Relaxed structures: P-1 In4Sn3O12(001) on P63mc CdS(10-10)

3 cells of In4Sn3O12(001) on 4 of CdS(10-10), with [110] along [1-210]; the film is strained by +3.1% and −5.0% in the plane and +1.9% along its normal. The learned potential PET-MAD placed the film on the substrate, for up to three pairs of terminations. DFT then relaxed up to 6 Å on each side of the interface, with the rest of the substrate held and the rest of the film rigid, and the same atoms of each slab alone.

The interface (48 Cd, 48 In, 144 O, 48 S and 36 Sn atoms), relaxed in r2SCAN+rVV10:
324
Lattice="-8.2985 0 0 -4.1492 -13.5215 0 0 0 60.48" pbc="T T F"
S -10.373 -9.503 7.786
S -6.224 -9.503 7.786
S -6.224 -2.742 7.786
S -2.075 -2.742 7.786
Cd -10.37 -7.217 8.538
Cd -6.221 -7.217 8.538
Cd -6.221 -0.456 8.538
Cd -2.071 -0.456 8.538
Cd -8.298 -10.157 9.027
Cd -4.149 -10.157 9.027
Cd -8.298 -3.396 9.027
Cd -4.149 -3.396 9.027
S -8.297 -12.747 9.175
S -4.147 -12.747 9.175
S -8.297 -5.986 9.175
S -4.147 -5.986 9.175
S -8.298 -9.345 11.492
S -4.149 -9.345 11.492
S -8.298 -2.584 11.492
S -4.149 -2.584 11.492
Cd -8.298 -6.808 11.594
Cd -4.149 -6.808 11.594
Cd -8.298 -0.048 11.594
Cd -4.149 -0.048 11.594
S -10.373 -12.679 12.718
S -6.224 -12.679 12.718
Cd -10.373 -10.138 12.718
Cd -6.224 -10.138 12.718
S -6.224 -5.918 12.718
S -2.075 -5.918 12.718
Cd -6.224 -3.378 12.718
Cd -2.075 -3.378 12.718
Cd -10.373 -13.519 15.114
Cd -6.224 -13.519 15.114
S -10.373 -9.299 15.114
S -6.224 -9.299 15.114
Cd -6.224 -6.758 15.114
Cd -2.075 -6.758 15.114
S -6.224 -2.538 15.114
S -2.075 -2.538 15.114
S -8.298 -12.679 16.312
S -4.149 -12.679 16.312
Cd -8.299 -10.138 16.312
Cd -4.149 -10.138 16.312
S -8.298 -5.918 16.312
S -4.149 -5.918 16.312
Cd -8.299 -3.378 16.312
Cd -4.149 -3.378 16.312
Cd -8.299 -13.519 18.707
Cd -4.149 -13.519 18.707
S -8.299 -9.299 18.707
S -4.149 -9.299 18.707
Cd -8.299 -6.758 18.707
Cd -4.149 -6.758 18.707
S -8.298 -2.538 18.707
S -4.149 -2.538 18.707
S -10.373 -12.679 19.905
S -6.224 -12.679 19.905
Cd -10.373 -10.138 19.905
Cd -6.224 -10.138 19.905
S -6.224 -5.918 19.905
S -2.075 -5.918 19.905
Cd -6.224 -3.378 19.905
Cd -2.075 -3.378 19.905
Cd -10.373 -13.519 22.301
Cd -6.224 -13.519 22.301
S -10.373 -9.299 22.301
S -6.224 -9.299 22.301
Cd -6.224 -6.758 22.301
Cd -2.075 -6.758 22.301
S -6.224 -2.538 22.301
S -2.075 -2.538 22.301
Cd -4.161 -3.604 23.191
S -4.16 -12.584 23.383
S -8.283 -12.495 23.358
Cd -8.269 -3.581 23.422
Cd -4.149 -10.033 23.502
Cd -8.301 -9.932 23.624
S -4.138 -6.061 23.572
S -8.297 -6.098 23.711
S -4.246 -2.427 25.376
Cd -8.109 -13.49 25.636
Cd -8.335 -0.18 25.598
S -8.168 -2.648 25.791
S -4.331 -9.255 25.922
S -8.404 -9.33 26.135
Cd -4.179 -6.716 26.07
Cd -7.998 -6.756 26.524
Cd -2.169 -3.131 26.471
S -10.341 -12.915 26.694
Cd -6.287 -10.569 26.906
Cd -10.646 -10.43 26.916
S -5.968 -5.243 27.05
S -6.121 -13.071 27.113
S -2.023 -5.743 27.076
Cd -5.926 -2.627 27.207
O -3.228 -2.451 28.332
O -2.218 -5.741 28.785
O -11.586 -11.219 28.902
O -7.775 -6.974 28.875
O -6.255 -10.314 29.046
O -6.256 -1.547 29.021
Sn -10.795 -13.1 29.239
In -1.936 -0.905 29.351
In -6.119 -5.52 29.546
O -9.069 -11.909 29.633
Sn -6.839 -8.554 29.629
Sn -2.701 -3.909 29.557
O -5.121 -7.371 29.72
O -0.973 -2.78 29.72
O -4.486 -13.271 30.181
In -10.201 -10.184 30.15
O -4.622 -4.132 30.311
O -8.775 -8.756 30.481
In -5.06 -11.175 30.599
In -9.249 -6.575 30.666
O -7.752 -5.025 30.724
O -3.533 -0.702 30.666
In -5.212 -2.043 30.786
O -3.679 -9.61 30.976
O -10.301 -13.5 31.28
O -2.07 -4.519 31.389
Sn -8.482 -12.548 31.527
O -6.273 -8.904 31.544
Sn -8.613 -3.426 31.614
Sn -4.488 -7.923 31.663
O -2.73 -6.959 31.848
O -6.794 -11.515 31.854
O -6.92 -2.401 31.98
O -9.615 -10.841 32.217
O -5.496 -6.22 32.257
O -1.308 -1.767 32.306
In -7.996 -0.323 32.38
In -3.937 -4.774 32.483
O -4.17 -11.742 32.633
In -8.093 -9.268 32.557
O -8.382 -7.117 32.652
O -4.206 -2.655 32.66
O -8.135 -13.272 33.441
O -3.966 -8.704 33.548
O -8.164 -4.238 33.488
Sn -11.197 -10.505 33.639
Sn -2.85 -1.469 33.649
Sn -7.034 -5.958 33.656
In -6.158 -11.702 33.989
In -10.344 -7.179 33.999
In -6.181 -2.657 34.058
O -7.008 -9.788 34.248
O -9.631 -9.114 34.233
O -2.874 -5.254 34.222
O -7.011 -0.719 34.221
O -5.502 -4.581 34.287
O -1.36 -0.088 34.304
O -10.068 -11.426 35.134
O -5.919 -6.919 35.134
O -1.77 -2.412 35.134
O -4.429 -10.79 35.164
O -8.578 -6.282 35.164
O -4.429 -1.775 35.164
In -9.434 -13.36 35.352
In -5.285 -8.853 35.352
In -9.434 -4.346 35.352
Sn -8.575 -10.072 35.804
Sn -4.426 -5.565 35.804
Sn -8.575 -1.057 35.804
O -7.393 -11.788 35.888
O -3.244 -7.281 35.888
O -7.393 -2.774 35.888
O -11.405 -13.297 36.662
O -7.256 -8.789 36.662
O -3.107 -4.282 36.662
In -3.469 -11.171 36.987
In -7.618 -6.664 36.987
In -3.469 -2.156 36.987
O -10.144 -9.683 37.125
O -5.995 -5.176 37.125
O -1.845 -0.669 37.125
O -4.571 -9.102 37.425
O -8.72 -4.595 37.425
O -4.571 -0.088 37.425
Sn -7.002 -12.551 37.81
Sn -2.853 -8.044 37.81
Sn -7.002 -3.537 37.81
O -5.232 -11.589 38.248
O -9.381 -7.082 38.248
O -5.232 -2.574 38.248
O -7.924 -10.861 38.368
O -3.774 -6.354 38.368
O -7.924 -1.846 38.368
In -6.39 -9.369 38.594
In -2.241 -4.862 38.594
In -6.39 -0.354 38.594
O -10.957 -11.748 38.9
O -6.808 -7.241 38.9
O -2.659 -2.734 38.9
In -9.507 -10.477 39.709
In -5.358 -5.97 39.709
In -1.209 -1.463 39.709
O -6.64 -13.247 39.769
O -10.79 -8.74 39.769
O -6.64 -4.233 39.769
Sn -4.453 -11.73 40.204
Sn -8.602 -7.223 40.204
Sn -4.453 -2.715 40.204
O -5.193 -9.793 40.308
O -9.342 -5.286 40.308
O -5.193 -0.779 40.308
O -7.958 -9.093 40.386
O -3.809 -4.586 40.386
O -7.958 -0.079 40.386
O -8.479 -11.513 41.322
O -4.33 -7.006 41.322
O -8.479 -2.499 41.322
O -11.241 -10.813 41.395
O -7.091 -6.306 41.395
O -2.942 -1.798 41.395
Sn -7.835 -13.385 41.502
Sn -3.685 -8.877 41.502
Sn -7.835 -4.37 41.502
O -5.648 -11.863 41.937
O -9.797 -7.356 41.937
O -5.648 -2.849 41.937
In -6.934 -10.128 41.999
In -2.785 -5.621 41.999
In -6.934 -1.114 41.999
O -9.631 -13.366 42.806
O -5.482 -8.859 42.806
O -9.631 -4.352 42.806
In -10.046 -11.238 43.112
In -5.897 -6.731 43.112
In -1.748 -2.224 43.112
O -8.518 -9.743 43.337
O -4.368 -5.236 43.337
O -8.518 -0.728 43.337
O -2.909 -9.016 43.458
O -7.058 -4.509 43.458
O -2.909 -0.002 43.458
Sn -5.289 -12.561 43.896
Sn -9.438 -8.054 43.896
Sn -5.289 -3.546 43.896
O -3.571 -11.502 44.28
O -7.721 -6.995 44.28
O -3.571 -2.488 44.28
O -6.297 -10.92 44.582
O -2.148 -6.413 44.582
O -6.297 -1.906 44.582
In -4.671 -9.435 44.717
In -8.82 -4.928 44.717
In -4.671 -0.421 44.717
O -9.182 -11.817 45.044
O -5.033 -7.31 45.044
O -0.884 -2.803 45.044
O -4.893 -13.321 45.819
O -9.042 -8.814 45.819
O -4.893 -4.306 45.819
Sn -7.865 -10.534 45.905
Sn -3.716 -6.027 45.905
Sn -7.865 -1.52 45.905
In -11.156 -11.755 46.353
In -7.007 -7.248 46.353
In -2.857 -2.741 46.353
O -3.711 -9.816 46.541
O -7.861 -5.309 46.541
O -3.711 -0.802 46.541
O -6.369 -9.18 46.575
O -2.22 -4.673 46.575
O -6.369 -0.166 46.575
O -6.784 -11.473 47.444
O -2.635 -6.966 47.444
O -6.784 -2.459 47.444
O -9.443 -10.837 47.475
O -5.293 -6.33 47.475
O -1.144 -1.823 47.475
In -6.137 -13.417 47.711
In -10.287 -8.909 47.711
In -6.137 -4.402 47.711
O -4.166 -11.89 48.148
Sn -5.256 -10.118 48.093
O -8.315 -7.383 48.148
Sn -9.405 -5.611 48.093
O -4.166 -2.876 48.148
Sn -5.256 -1.104 48.093
O -8.074 -13.4 49.029
O -3.925 -8.893 49.029
O -8.074 -4.385 49.029
In -8.42 -11.298 49.238
In -4.271 -6.791 49.238
In -8.42 -2.283 49.238
O -6.838 -9.831 49.477
O -2.689 -5.324 49.477
O -6.838 -0.817 49.477
O -9.603 -9.15 49.798
O -5.454 -4.643 49.798
O -1.304 -0.136 49.798
Sn -12.043 -12.615 50.056
Sn -7.893 -8.108 50.056
Sn -3.744 -3.601 50.056
O -10.223 -11.701 50.235
O -6.074 -7.194 50.235
O -1.925 -2.687 50.235
O -4.57 -10.916 50.677
O -8.719 -6.409 50.677
O -4.57 -1.902 50.677
In -3.061 -9.446 51.148
In -7.21 -4.939 51.148
In -3.061 -0.432 51.148
O -7.705 -11.813 51.376
O -3.556 -7.306 51.376
O -7.705 -2.799 51.376
In -6.261 -10.396 51.722
In -2.112 -5.889 51.722
In -6.261 -1.382 51.722
O -11.525 -13.138 51.995
O -7.376 -8.63 51.995
O -3.227 -4.123 51.995
Sn -9.748 -11.974 52.227
Sn -5.598 -7.467 52.227
Sn -1.449 -2.96 52.227
O -10.209 -10.184 52.724
O -4.818 -9.212 52.707
O -6.06 -5.677 52.724
O -8.968 -4.705 52.707
O -1.91 -1.169 52.724
O -4.818 -0.198 52.707

The strained slab of P-1 In4Sn3O12(001) alone (48 In, 144 O and 36 Sn atoms), relaxed in r2SCAN+rVV10:
228
Lattice="-8.2985 0 0 -4.1492 -13.5215 0 0 0 38.4" pbc="T T F"
O -6.195 -10.397 7.338
O -2.046 -5.889 7.337
O -6.194 -1.383 7.337
O -11.609 -11.39 7.358
O -7.46 -6.882 7.358
O -3.31 -2.375 7.357
Sn -10.825 -13.126 7.844
Sn -6.676 -8.618 7.844
Sn -2.527 -4.111 7.844
O -9.05 -11.968 8.066
O -4.9 -7.461 8.066
O -9.05 -2.953 8.065
In -10.161 -10.201 8.338
In -6.011 -5.694 8.338
In -1.862 -1.187 8.338
O -4.569 -13.295 8.69
O -8.719 -8.789 8.69
O -4.569 -4.282 8.691
In -5.058 -11.151 8.918
In -9.207 -6.644 8.918
In -5.057 -2.137 8.918
O -3.55 -9.673 9.384
O -7.7 -5.166 9.384
O -3.55 -0.659 9.384
O -10.351 -13.398 9.831
O -6.202 -8.89 9.831
O -2.053 -4.383 9.831
Sn -8.53 -12.484 9.996
Sn -4.381 -7.976 9.996
Sn -8.53 -3.469 9.996
O -6.825 -11.442 10.258
O -2.675 -6.935 10.258
O -6.824 -2.428 10.258
O -9.592 -10.767 10.583
O -5.442 -6.259 10.583
O -1.294 -1.752 10.583
In -8.008 -9.297 10.824
In -3.859 -4.79 10.824
In -8.008 -0.283 10.824
O -4.199 -11.7 11.023
O -8.348 -7.193 11.022
O -4.199 -2.686 11.023
O -8.111 -13.213 11.905
O -3.961 -8.706 11.905
O -8.111 -4.199 11.905
Sn -11.174 -10.474 11.958
Sn -7.025 -5.967 11.958
Sn -2.875 -1.459 11.958
In -6.146 -11.685 12.342
In -10.295 -7.178 12.342
In -6.146 -2.671 12.342
O -7.006 -9.766 12.6
O -9.636 -9.112 12.612
O -2.857 -5.259 12.6
O -5.487 -4.605 12.612
O -7.006 -0.752 12.599
O -1.337 -0.097 12.613
O -10.064 -11.421 13.472
O -4.424 -10.785 13.503
O -5.915 -6.914 13.472
O -8.573 -6.278 13.503
O -1.765 -2.407 13.472
O -4.424 -1.77 13.503
In -9.429 -13.355 13.691
In -5.28 -8.848 13.691
In -9.429 -4.341 13.691
Sn -8.57 -10.067 14.143
Sn -4.421 -5.56 14.143
Sn -8.57 -1.053 14.143
O -7.388 -11.783 14.227
O -3.239 -7.276 14.227
O -7.388 -2.769 14.227
O -11.401 -13.292 15.001
O -7.252 -8.785 15.001
O -3.102 -4.277 15.001
In -3.464 -11.166 15.326
In -7.613 -6.659 15.326
In -3.464 -2.152 15.326
O -10.139 -9.678 15.464
O -5.99 -5.171 15.464
O -1.841 -0.664 15.464
O -4.566 -9.097 15.764
O -8.715 -4.59 15.764
O -4.566 -0.083 15.764
Sn -6.997 -12.546 16.149
Sn -2.848 -8.039 16.149
Sn -6.997 -3.532 16.149
O -5.227 -11.584 16.586
O -9.376 -7.077 16.586
O -5.227 -2.57 16.586
O -7.919 -10.856 16.707
O -3.77 -6.349 16.707
O -7.919 -1.842 16.707
In -6.385 -9.364 16.933
In -2.236 -4.857 16.933
In -6.385 -0.35 16.933
O -10.953 -11.743 17.239
O -6.804 -7.236 17.239
O -2.654 -2.729 17.239
In -9.503 -10.472 18.047
In -5.353 -5.965 18.047
In -1.204 -1.458 18.047
O -6.636 -13.242 18.108
O -10.785 -8.735 18.108
O -6.636 -4.228 18.108
Sn -4.448 -11.725 18.542
Sn -8.598 -7.218 18.542
Sn -4.448 -2.711 18.542
O -5.189 -9.789 18.647
O -9.338 -5.281 18.647
O -5.189 -0.774 18.647
O -7.954 -9.088 18.724
O -3.804 -4.581 18.724
O -7.953 -0.074 18.724
O -8.474 -11.509 19.661
O -11.236 -10.808 19.734
O -4.325 -7.002 19.661
O -7.087 -6.301 19.734
O -8.474 -2.494 19.661
O -2.937 -1.794 19.734
Sn -7.83 -13.38 19.841
Sn -3.681 -8.873 19.841
Sn -7.83 -4.365 19.841
O -5.643 -11.858 20.276
In -6.929 -10.123 20.337
O -9.792 -7.351 20.276
In -2.78 -5.616 20.337
O -5.643 -2.844 20.276
In -6.929 -1.109 20.337
O -9.627 -13.361 21.145
O -5.477 -8.854 21.145
O -9.627 -4.347 21.145
In -10.042 -11.233 21.451
In -5.893 -6.726 21.451
In -1.743 -2.219 21.451
O -8.513 -9.738 21.675
O -4.364 -5.231 21.675
O -8.513 -0.724 21.675
O -7.053 -13.518 21.797
O -2.904 -9.011 21.797
O -7.053 -4.504 21.797
Sn -5.285 -12.556 22.235
Sn -9.434 -8.049 22.235
Sn -5.285 -3.542 22.235
O -3.567 -11.497 22.618
O -7.716 -6.99 22.618
O -3.567 -2.483 22.618
O -6.293 -10.915 22.921
O -2.143 -6.408 22.921
O -6.293 -1.901 22.921
In -4.666 -9.43 23.056
In -8.816 -4.923 23.056
In -4.666 -0.416 23.056
O -9.178 -11.812 23.383
O -5.029 -7.305 23.383
O -0.879 -2.798 23.383
O -4.888 -13.316 24.158
Sn -7.86 -10.529 24.244
O -9.038 -8.809 24.158
Sn -3.711 -6.022 24.244
O -4.888 -4.302 24.158
Sn -7.86 -1.515 24.244
In -11.151 -11.751 24.692
In -7.002 -7.243 24.692
In -2.853 -2.736 24.692
O -3.707 -9.811 24.88
O -6.364 -9.175 24.914
O -7.856 -5.304 24.88
O -2.215 -4.668 24.914
O -3.707 -0.797 24.88
O -6.364 -0.161 24.914
O -6.779 -11.469 25.783
O -9.438 -10.832 25.813
O -2.63 -6.961 25.783
O -5.289 -6.325 25.813
O -6.779 -2.454 25.783
O -1.14 -1.818 25.813
In -6.133 -13.412 26.049
In -10.282 -8.905 26.049
In -6.133 -4.397 26.049
Sn -5.252 -10.114 26.432
Sn -9.401 -5.606 26.432
Sn -5.252 -1.099 26.432
O -4.161 -11.885 26.486
O -8.31 -7.378 26.486
O -4.161 -2.871 26.486
O -8.069 -13.395 27.368
O -3.92 -8.888 27.368
O -8.069 -4.381 27.368
In -8.416 -11.293 27.576
In -4.266 -6.786 27.576
In -8.416 -2.279 27.576
O -6.834 -9.826 27.816
O -2.684 -5.319 27.816
O -6.834 -0.812 27.816
O -9.598 -9.145 28.137
O -5.449 -4.638 28.137
O -1.3 -0.131 28.137
Sn -12.038 -12.611 28.394
Sn -7.889 -8.103 28.394
Sn -3.739 -3.596 28.394
O -10.218 -11.697 28.574
O -6.069 -7.189 28.574
O -1.92 -2.682 28.574
O -4.566 -10.911 29.016
O -8.715 -6.404 29.016
O -4.566 -1.897 29.016
In -3.056 -9.441 29.487
In -7.206 -4.934 29.487
In -3.056 -0.427 29.487
O -7.7 -11.809 29.714
O -3.551 -7.302 29.714
O -7.7 -2.794 29.714
In -6.257 -10.391 30.06
In -2.107 -5.884 30.06
In -6.257 -1.377 30.06
O -11.521 -13.133 30.334
O -7.371 -8.626 30.334
O -3.222 -4.118 30.334
Sn -9.743 -11.97 30.565
Sn -5.594 -7.462 30.565
Sn -1.445 -2.955 30.565
O -4.814 -9.207 31.046
O -8.963 -4.7 31.046
O -4.814 -0.193 31.046
O -10.204 -10.179 31.063
O -6.055 -5.672 31.063
O -1.906 -1.165 31.063

The interface (48 Cd, 48 In, 144 O, 48 S and 36 Sn atoms), relaxed in r2SCAN+rVV10:
324
Lattice="-8.2985 0 0 -4.1492 -13.5215 0 0 0 60.48" pbc="T T F"
S -10.373 -9.503 7.897
S -6.224 -9.503 7.897
S -6.224 -2.742 7.897
S -2.075 -2.742 7.897
Cd -10.37 -7.217 8.649
Cd -6.221 -7.217 8.649
Cd -6.221 -0.456 8.649
Cd -2.071 -0.456 8.649
Cd -8.298 -10.157 9.137
Cd -4.149 -10.157 9.137
Cd -8.298 -3.396 9.137
Cd -4.149 -3.396 9.137
S -8.297 -12.747 9.286
S -4.147 -12.747 9.286
S -8.297 -5.986 9.286
S -4.147 -5.986 9.286
S -8.298 -9.345 11.602
S -4.149 -9.345 11.602
S -8.298 -2.584 11.602
S -4.149 -2.584 11.602
Cd -8.298 -6.808 11.705
Cd -4.149 -6.808 11.705
Cd -8.298 -0.048 11.705
Cd -4.149 -0.048 11.705
S -10.373 -12.679 12.829
S -6.224 -12.679 12.829
Cd -10.373 -10.138 12.829
Cd -6.224 -10.138 12.829
S -6.224 -5.918 12.829
S -2.075 -5.918 12.829
Cd -6.224 -3.378 12.829
Cd -2.075 -3.378 12.829
Cd -10.373 -13.519 15.225
Cd -6.224 -13.519 15.225
S -10.373 -9.299 15.225
S -6.224 -9.299 15.225
Cd -6.224 -6.758 15.225
Cd -2.075 -6.758 15.225
S -6.224 -2.538 15.225
S -2.075 -2.538 15.225
S -8.298 -12.679 16.422
S -4.149 -12.679 16.422
Cd -8.299 -10.138 16.422
Cd -4.149 -10.138 16.422
S -8.298 -5.918 16.422
S -4.149 -5.918 16.422
Cd -8.299 -3.378 16.422
Cd -4.149 -3.378 16.422
Cd -8.299 -13.519 18.818
Cd -4.149 -13.519 18.818
S -8.299 -9.299 18.818
S -4.149 -9.299 18.818
Cd -8.299 -6.758 18.818
Cd -4.149 -6.758 18.818
S -8.298 -2.538 18.818
S -4.149 -2.538 18.818
S -10.373 -12.679 20.016
S -6.224 -12.679 20.016
Cd -10.373 -10.138 20.016
Cd -6.224 -10.138 20.016
S -6.224 -5.918 20.016
S -2.075 -5.918 20.016
Cd -6.224 -3.378 20.016
Cd -2.075 -3.378 20.016
Cd -10.373 -13.519 22.411
Cd -6.224 -13.519 22.411
S -10.373 -9.299 22.411
S -6.224 -9.299 22.411
Cd -6.224 -6.758 22.411
Cd -2.075 -6.758 22.411
S -6.224 -2.538 22.411
S -2.075 -2.538 22.411
Cd -8.308 -10.374 23.423
Cd -4.165 -10.223 23.536
S -8.32 -5.795 23.451
S -4.134 -5.806 23.526
S -4.168 -12.753 23.639
Cd -8.307 -3.255 23.614
Cd -4.129 -3.225 23.735
S -8.313 -12.866 23.785
Cd -8.357 -6.968 25.626
S -7.967 -9.412 25.716
Cd -3.969 -6.9 25.775
S -3.843 -9.416 25.875
S -8.327 -2.476 26.024
Cd -4.389 -13.434 26.099
S -3.977 -2.574 26.254
Cd -8.193 -13.514 26.449
S -6.208 -6.151 26.711
Cd -6.201 -3.668 26.749
S -10.497 -12.51 27.077
Cd -9.903 -9.859 27.12
S -6.186 -12.067 27.273
Cd -5.937 -9.343 27.307
S -10.281 -6.612 27.292
Cd -1.489 -4.088 27.276
O -11.01 -12.734 28.697
O -7.949 -4.413 28.702
O -4.125 -0.187 28.932
O -4.212 -8.966 29.011
O -7.048 -8.475 28.96
O -2.726 -3.919 29.002
In -7.329 -6.433 29.08
In -3.548 -10.9 29.322
In -3.415 -2.063 29.266
O -9.927 -9.643 29.41
O -1.482 -0.755 29.623
Sn -6.727 -12.572 29.717
O -5.551 -5.09 29.724
Sn -2.614 -7.857 29.783
Sn -6.787 -3.534 30.088
O -5.49 -2.051 30.228
O -5.453 -11.086 30.297
O -9.468 -6.49 30.268
In -9.965 -13.412 30.549
O -8.381 -11.878 30.704
In -5.886 -8.854 30.651
In -1.798 -4.441 30.757
O -4.154 -7.388 31.027
O -8.473 -3.01 31.013
O -11.049 -11.403 31.226
O -6.885 -6.824 31.237
O -2.835 -2.319 31.34
Sn -9.324 -10.311 31.499
Sn -5.185 -5.789 31.628
Sn -1.089 -1.288 31.576
O -10.299 -8.573 31.874
O -7.607 -0.344 31.905
O -6.225 -13.06 31.974
O -7.613 -9.313 31.979
O -3.477 -4.793 32.061
O -6.193 -4.034 32.079
In -4.637 -11.604 32.349
In -8.712 -7.106 32.306
In -4.616 -2.533 32.428
O -5.047 -9.496 32.576
O -5.066 -0.432 32.551
O -9.198 -5.023 32.653
In -3.586 -8.252 33.407
In -7.764 -12.745 33.478
O -9.033 -10.981 33.47
In -7.796 -3.723 33.514
O -0.709 -1.922 33.536
O -4.862 -6.466 33.552
Sn -6.835 -9.481 33.948
Sn -6.858 -0.459 33.913
O -11.73 -12.057 34.03
O -7.565 -7.544 34.042
Sn -2.685 -5.007 33.98
O -6.187 -11.367 34.08
O -10.339 -6.9 34.058
O -3.415 -3.049 34.087
O -6.182 -2.33 34.089
O -9.473 -13.077 35.126
O -10.861 -9.271 35.053
O -5.324 -8.57 35.126
O -6.712 -4.763 35.053
O -9.473 -4.063 35.126
O -2.562 -0.256 35.053
Sn -10.216 -11.142 35.233
Sn -6.067 -6.635 35.233
Sn -1.918 -2.127 35.233
In -5.166 -12.392 35.73
O -8.03 -9.62 35.668
In -9.315 -7.885 35.73
O -3.88 -5.113 35.668
In -5.166 -3.378 35.73
O -8.03 -0.606 35.668
O -3.715 -11.123 36.537
O -7.864 -6.616 36.537
O -3.715 -2.109 36.537
In -8.279 -13.502 36.843
In -4.13 -8.995 36.843
In -8.279 -4.488 36.843
O -6.75 -12.007 37.068
O -2.601 -7.5 37.068
O -6.75 -2.993 37.068
O -9.44 -11.281 37.189
O -5.29 -6.773 37.189
O -1.141 -2.266 37.189
Sn -7.671 -10.318 37.627
Sn -3.522 -5.811 37.627
Sn -7.671 -1.304 37.627
O -5.953 -9.259 38.011
O -1.804 -4.752 38.011
O -5.953 -0.245 38.011
O -4.53 -13.185 38.313
O -8.679 -8.678 38.313
O -4.53 -4.17 38.313
In -11.202 -11.7 38.448
In -7.053 -7.192 38.448
In -2.904 -2.685 38.448
O -3.266 -9.574 38.775
O -7.415 -5.067 38.775
O -3.266 -0.56 38.775
O -7.275 -11.078 39.55
O -3.126 -6.571 39.55
O -7.275 -2.064 39.55
Sn -6.097 -12.799 39.636
Sn -10.246 -8.291 39.636
Sn -6.097 -3.784 39.636
In -5.239 -9.513 40.084
In -9.389 -5.006 40.084
In -5.239 -0.498 40.084
O -10.242 -12.08 40.272
O -4.602 -11.445 40.306
O -6.093 -7.573 40.272
O -8.751 -6.938 40.306
O -1.944 -3.066 40.272
O -4.602 -2.43 40.306
O -7.675 -13.101 41.206
O -9.166 -9.231 41.175
O -3.526 -8.594 41.206
O -5.016 -4.723 41.175
O -7.675 -4.087 41.206
O -0.867 -0.216 41.175
In -8.531 -11.165 41.394
In -4.382 -6.657 41.394
In -8.531 -2.15 41.394
Sn -11.822 -12.384 41.846
Sn -7.672 -7.877 41.846
Sn -3.523 -3.369 41.846
O -6.49 -9.593 41.93
O -2.341 -5.086 41.93
O -6.49 -0.579 41.93
O -10.503 -11.101 42.704
O -6.354 -6.594 42.704
O -2.204 -2.087 42.704
In -6.715 -13.483 43.029
In -10.864 -8.976 43.029
In -6.715 -4.468 43.029
O -5.092 -11.995 43.167
O -9.241 -7.488 43.167
O -5.092 -2.981 43.167
O -7.817 -11.414 43.467
O -3.668 -6.907 43.467
O -7.817 -2.4 43.467
Sn -6.099 -10.356 43.852
Sn -1.95 -5.848 43.852
Sn -6.099 -1.341 43.852
O -4.329 -9.393 44.289
O -8.478 -4.886 44.289
O -4.329 -0.379 44.289
O -11.17 -13.173 44.41
O -7.021 -8.666 44.41
O -2.872 -4.158 44.41
In -9.637 -11.681 44.636
In -5.487 -7.174 44.636
In -1.338 -2.666 44.636
O -10.055 -9.553 44.942
O -5.905 -5.046 44.942
O -1.756 -0.539 44.942
In -4.455 -12.789 45.751
O -5.738 -11.052 45.811
In -8.605 -8.282 45.751
O -9.887 -6.545 45.811
In -4.455 -3.775 45.751
O -5.738 -2.037 45.811
Sn -3.55 -9.534 46.245
Sn -7.699 -5.027 46.245
Sn -3.55 -0.52 46.245
O -8.44 -12.105 46.35
O -11.205 -11.405 46.428
O -4.291 -7.598 46.35
O -7.056 -6.898 46.428
O -8.44 -3.091 46.35
O -2.906 -2.391 46.428
O -6.189 -13.125 47.437
O -7.576 -9.318 47.364
O -10.338 -8.617 47.437
O -3.427 -4.811 47.364
O -6.189 -4.11 47.437
O -7.576 -0.304 47.364
Sn -6.927 -11.192 47.562
Sn -2.778 -6.685 47.562
Sn -6.927 -2.178 47.562
O -4.773 -9.724 47.925
O -8.922 -5.217 47.925
O -4.773 -0.71 47.925
In -10.139 -12.441 48.017
In -5.989 -7.934 48.017
In -1.84 -3.426 48.017
O -8.697 -11.179 48.904
O -4.548 -6.672 48.904
O -8.697 -2.165 48.904
In -9.178 -9.111 49.131
In -5.029 -4.604 49.131
In -0.88 -0.097 49.131
O -11.772 -12.133 49.419
O -7.623 -7.626 49.419
O -3.474 -3.119 49.419
O -6.172 -11.359 49.511
O -10.321 -6.852 49.511
O -6.172 -2.345 49.511
Sn -4.445 -10.361 49.883
Sn -8.594 -5.854 49.883
Sn -4.445 -1.347 49.883
O -10.978 -9.403 50.15
O -6.829 -4.896 50.15
O -2.68 -0.388 50.15
O -9.535 -13.195 50.434
O -5.385 -8.688 50.434
O -9.535 -4.181 50.434
In -7.903 -11.74 50.977
In -3.753 -7.233 50.977
In -7.903 -2.726 50.977
O -8.311 -9.581 51.279
O -4.162 -5.074 51.279
O -8.311 -0.567 51.279
Sn -11.168 -12.594 51.45
Sn -7.019 -8.086 51.45
Sn -2.869 -3.579 51.45
O -4.055 -10.999 51.809
O -8.204 -6.492 51.809
O -4.055 -1.985 51.809
In -10.486 -9.685 52.266
In -6.336 -5.178 52.266
In -2.187 -0.671 52.266
O -9.765 -11.583 52.458
O -5.616 -7.076 52.458
O -1.467 -2.569 52.458
O -6.843 -12.33 52.614
O -2.693 -7.823 52.614
O -6.843 -3.316 52.614
